Relaxed crystal structures

V3BC2 (Pmma), relaxed in r2SCAN:
{"group": "Pmma", "cell": {"a": 5.921, "b": 5.874, "c": 25.288}, "sites": [["V", "2a", 0, 0, 0], ["V", "2b", 0, 0.5, 0], ["B", "4k", 0.25, 0.2494, 0.0343], ["B", "4k", 0.25, 0.2503, 0.9658], ["B", "2e", 0.25, 0, 0.0729], ["B", "2e", 0.25, 0, 0.9288], ["B", "2f", 0.25, 0.5, 0.0712], ["B", "2f", 0.25, 0.5, 0.9277], ["V", "8l", -0.0002, 0.25, 0.0976], ["C", "8l", 0.0019, 0.2481, 0.1749], ["V", "2e", 0.25, 0, 0.168], ["V", "2e", 0.25, 0, 0.8231], ["V", "2f", 0.25, 0.5, 0.1774], ["V", "2f", 0.25, 0.5, 0.8289], ["V", "8l", 0.9848, 0.2613, 0.2549], ["C", "2e", 0.25, 0, 0.745], ["C", "2f", 0.25, 0.5, 0.2547], ["C", "2f", 0.25, 0.5, 0.7453], ["C", "8l", 0.0046, 0.2504, 0.3369], ["V", "2e", 0.25, 0, 0.3426], ["V", "2e", 0.25, 0, 0.6656], ["V", "2f", 0.25, 0.5, 0.3306], ["V", "2f", 0.25, 0.5, 0.6603], ["V", "8l", 0.9854, 0.236, 0.4185], ["C", "2e", 0.25, 0, 0.4185], ["C", "2e", 0.25, 0, 0.5814], ["C", "2f", 0.25, 0.5, 0.5816], ["C", "4h", 0, 0.2547, 0.5], ["V", "2e", 0.25, 0, 0.4974], ["V", "2f", 0.25, 0.5, 0.5058]]}

V8C7 (I41/amd), no spin, relaxed in r2SCAN:
{"group": "I4_1/amd", "origin": 1, "cell": {"a": 5.855, "c": 16.556}, "sites": [["V", "16g", 0.2628, 0.2628, 0], ["V", "8e", 0, 0, 0.1337], ["V", "8e", 0, 0, 0.3709], ["C", "4b", 0, 0, 0.5], ["C", "8e", 0, 0, 0.2502], ["C", "16f", 0.2458, 0.25, 0.125]]}

V3BC2 (C2/m), relaxed in r2SCAN:
{"group": "C2/m", "cell": {"a": 5.108, "b": 8.814, "c": 15.012, "beta": 96.58}, "sites": [["C", "4g", 0, 0.3338, 0], ["V", "4i", 0.669, 0, 0.0862], ["V", "8j", 0.7077, 0.319, 0.0817], ["C", "4i", 0.3851, 0, 0.1593], ["C", "8j", 0.3867, 0.3358, 0.1595], ["V", "4i", 0.1012, 0, 0.2329], ["V", "8j", 0.0664, 0.3202, 0.2383], ["C", "8j", 0.7717, 0.3333, 0.3186], ["V", "4i", 0.4434, 0, 0.3998], ["V", "8j", 0.478, 0.3249, 0.4001], ["B", "4i", 0.1673, 0, 0.5035], ["B", "8j", 0.1653, 0.3335, 0.4956]]}

V3BC2 (Cmcm), no spin, relaxed in r2SCAN:
{"group": "Cmcm", "cell": {"a": 8.82, "b": 5.102, "c": 29.855}, "sites": [["C", "8e", 0.3337, 0, 0], ["V", "8f", 0, 0.6405, 0.0432], ["V", "16h", 0.319, 0.6805, 0.0408], ["C", "8f", 0, 0.3321, 0.0796], ["C", "16h", 0.3361, 0.3327, 0.0797], ["V", "8f", 0, 0.024, 0.1161], ["V", "16h", 0.3194, 0.9859, 0.119], ["C", "16h", 0.3336, 0.6642, 0.1593], ["V", "8f", 0, 0.3145, 0.1997], ["V", "16h", 0.3247, 0.3417, 0.2001], ["B", "4c", 0, 0.999, 0.25], ["B", "4c", 0, 0.666, 0.25], ["B", "8g", 0.3336, 0.9992, 0.25], ["B", "8g", 0.3333, 0.6662, 0.25]]}

V3BC2 (C2), no spin, relaxed in r2SCAN:
{"group": "C2", "cell": {"a": 5.103, "b": 8.833, "c": 14.998, "beta": 96.47}, "sites": [["C", "2a", 0, 0.3333, 0], ["C", "2a", 0, 0.6671, 0], ["V", "4c", 0.666, -0.0015, 0.0817], ["V", "4c", 0.7088, 0.3192, 0.0871], ["V", "4c", 0.7085, 0.6796, 0.0808], ["C", "4c", 0.3832, -0.0027, 0.1596], ["C", "4c", 0.3908, 0.3335, 0.1593], ["C", "4c", 0.3875, 0.6651, 0.1595], ["V", "4c", 0.1072, 0.3319, 0.2385], ["V", "4c", 0.0661, 0.6518, 0.2382], ["V", "4c", 0.0661, 0.0106, 0.2326], ["C", "4c", 0.7744, 0.6639, 0.3186], ["C", "4c", 0.7755, -0.0019, 0.3186], ["V", "4c", 0.4437, 0.3319, 0.4006], ["V", "4c", 0.4776, 0.6563, 0.3994], ["V", "4c", 0.4776, 0.0072, 0.4002], ["B", "4c", 0.1673, 0.3317, 0.5037], ["B", "4c", 0.1657, 0.6652, 0.4956], ["B", "4c", 0.1656, -0.0018, 0.4954]]}

V8C7 (Fmmm), no spin, relaxed in r2SCAN:
{"group": "Fmmm", "cell": {"a": 5.834, "b": 11.736, "c": 8.288}, "sites": [["V", "16o", 0.2596, 0.1325, 0], ["V", "8i", 0, 0, 0.2693], ["V", "8c", 0, 0.25, 0.25], ["C", "4b", 0, 0, 0.5], ["C", "8h", 0, 0.2487, 0], ["C", "16k", 0.25, 0.1226, 0.25]]}

V3BC2 (C2), relaxed in r2SCAN:
{"group": "C2", "cell": {"a": 5.097, "b": 8.833, "c": 30.014, "beta": 96.5}, "sites": [["V", "2a", 0, 0, 0], ["V", "2a", 0, 0.3136, 0], ["V", "2a", 0, 0.6865, 0], ["C", "4c", 0.6958, 0.3359, 0.039], ["C", "4c", 0.6958, 0.6642, 0.039], ["V", "4c", 0.3632, 0.0002, 0.0817], ["V", "4c", 0.3984, 0.3208, 0.0804], ["V", "4c", 0.3988, 0.6792, 0.0804], ["C", "4c", 0.0816, 0, 0.1193], ["C", "4c", 0.0794, 0.3356, 0.1192], ["C", "4c", 0.0796, 0.6645, 0.1191], ["V", "4c", 0.7953, -0.0003, 0.1553], ["V", "4c", 0.7599, 0.3191, 0.1582], ["V", "4c", 0.7599, 0.6808, 0.1587], ["C", "4c", 0.4637, 0.3339, 0.199], ["C", "4c", 0.4646, 0.6669, 0.199], ["V", "4c", 0.1309, -0.0009, 0.2393], ["V", "4c", 0.1747, 0.3201, 0.2425], ["V", "4c", 0.1747, 0.6799, 0.2398], ["C", "4c", 0.8481, -0.0018, 0.2786], ["C", "4c", 0.8559, 0.3339, 0.2788], ["C", "4c", 0.8525, 0.6657, 0.2787], ["V", "4c", 0.5717, 0.3329, 0.318], ["V", "4c", 0.5314, 0.6526, 0.318], ["V", "4c", 0.5311, 0.0112, 0.3152], ["C", "4c", 0.2393, 0.6647, 0.3584], ["C", "4c", 0.2405, -0.0015, 0.3583], ["V", "4c", 0.9124, 0.3324, 0.3993], ["V", "4c", 0.9435, 0.6552, 0.3988], ["V", "4c", 0.9433, 0.0092, 0.3992], ["B", "4c", 0.6328, -0.0013, 0.4482], ["B", "4c", 0.632, 0.3323, 0.4486], ["B", "4c", 0.6329, 0.6659, 0.4483], ["B", "4c", 0.3007, -0.0008, 0.4505], ["B", "4c", 0.2973, 0.3323, 0.4461], ["B", "4c", 0.3007, 0.6656, 0.4505], ["V", "2b", 0, -0.0025, 0.5], ["V", "2b", 0, 0.3323, 0.5], ["V", "2b", 0, 0.6669, 0.5]]}

V3BC2 (C2), no spin, relaxed in r2SCAN:
{"group": "C2", "cell": {"a": 5.096, "b": 8.843, "c": 30.004, "beta": 96.4}, "sites": [["V", "2a", 0, 0, 0], ["V", "2a", 0, 0.3134, 0], ["V", "2a", 0, 0.6871, 0], ["C", "4c", 0.6936, 0.3363, 0.0389], ["C", "4c", 0.6946, 0.6654, 0.0389], ["V", "4c", 0.3608, -0.0002, 0.0789], ["V", "4c", 0.4008, 0.3221, 0.0829], ["V", "4c", 0.4007, 0.6787, 0.0804], ["C", "4c", 0.0793, 0.9983, 0.1193], ["C", "4c", 0.0855, 0.3339, 0.1191], ["C", "4c", 0.0809, 0.6674, 0.1191], ["V", "4c", 0.8031, 0.3337, 0.1582], ["V", "4c", 0.7602, 0.6521, 0.1586], ["V", "4c", 0.7588, 0.0129, 0.1553], ["C", "4c", 0.4679, -0.0015, 0.1989], ["C", "4c", 0.4683, 0.6646, 0.1989], ["V", "4c", 0.1337, 0.3334, 0.2398], ["V", "4c", 0.1763, 0.0126, 0.2425], ["V", "4c", 0.1762, 0.6524, 0.2393], ["C", "4c", 0.8506, 0.3344, 0.2787], ["C", "4c", 0.858, 0.9983, 0.2786], ["C", "4c", 0.8546, 0.6668, 0.2787], ["V", "4c", 0.5738, -0.0003, 0.318], ["V", "4c", 0.5333, 0.6799, 0.318], ["V", "4c", 0.5334, 0.3211, 0.3152], ["C", "4c", 0.2407, 0.6677, 0.3583], ["C", "4c", 0.2419, 0.334, 0.3583], ["V", "4c", 0.9134, 0, 0.3992], ["V", "4c", 0.9446, 0.6774, 0.3988], ["V", "4c", 0.9443, 0.3231, 0.3992], ["B", "4c", 0.6334, 0.3339, 0.4482], ["B", "4c", 0.6326, 0.0002, 0.4487], ["B", "4c", 0.6335, 0.6666, 0.4483], ["B", "4c", 0.3012, 0.3333, 0.4505], ["B", "4c", 0.2978, 0.0002, 0.446], ["B", "4c", 0.3012, 0.6669, 0.4505], ["V", "2b", 0, 0.335, 0.5], ["V", "2b", 0, 0.0003, 0.5], ["V", "2b", 0, 0.6656, 0.5]]}
